Relaxed point defects in WSc2Ti6N9 (P1)

Each is one defect in a periodic cell, named by the atoms that it adds and removes. Nearby atoms may have rearranged, and its site needn't be the most stable one. Unless it was free, the lattice is the bulk crystal's, which may come from another functional.

One N vacancy (N26Sc6Ti18W3), relaxed in r2SCAN:
53
Lattice="-4.5391 2.6263 7.4207 -9.0956 -0.0102 -0.0071 -0.0001 -5.282 7.431" pbc="T T T"
N -6.128 -0.011 0.006
Sc -4.56 -0.882 1.236
Ti -1.471 -0.853 1.231
N -7.599 0.85 2.434
N -9.1 -1.77 2.483
N -3.006 -1.742 2.534
N -1.529 0.875 2.496
Ti -4.525 -2.629 3.708
Ti -1.509 -2.607 3.748
Ti -9.128 -0.026 3.701
Sc -6.067 -0.009 3.709
Ti -2.987 -0.014 3.714
N -9.124 1.688 4.948
N -3 -3.464 4.96
N -0.012 -3.515 4.959
N -10.603 -0.887 4.951
N -7.645 -0.885 4.955
N -4.476 -0.88 4.954
Sc -4.549 -4.4 6.186
Ti -9.129 -1.782 6.169
Sc -6.058 -1.766 6.181
Ti -3.002 -1.758 6.19
Ti -10.642 0.839 6.163
Ti -7.56 0.88 6.193
W -7.728 -4.485 6.299
Ti -1.448 -4.424 6.251
W -4.53 1.003 6.282
N -2.981 -5.282 7.436
N -7.602 -2.683 7.421
N -1.526 -2.628 7.42
N -12.109 -0.023 7.433
N -9.128 -0.035 7.363
N -6.039 0.029 7.437
N -4.521 -2.628 7.484
W -9.111 -3.647 8.579
Ti -12.2 1.763 8.608
Ti -6.058 -3.526 8.666
Ti -2.992 -3.498 8.689
Ti -10.65 -0.905 8.687
Sc -7.57 -0.882 8.661
Ti -4.508 -0.869 8.678
N -4.516 -4.342 9.907
N -9.161 -1.772 9.902
N -5.988 -1.774 9.903
N -3.035 -1.771 9.902
N -10.638 0.804 9.897
Ti -10.626 -2.645 11.103
Sc -7.571 -2.649 11.148
Ti -12.126 -0.049 11.102
Ti -4.501 -2.625 11.158
N -10.658 -0.931 12.332
N -12.108 -3.533 12.36
N -6.034 -3.504 12.417
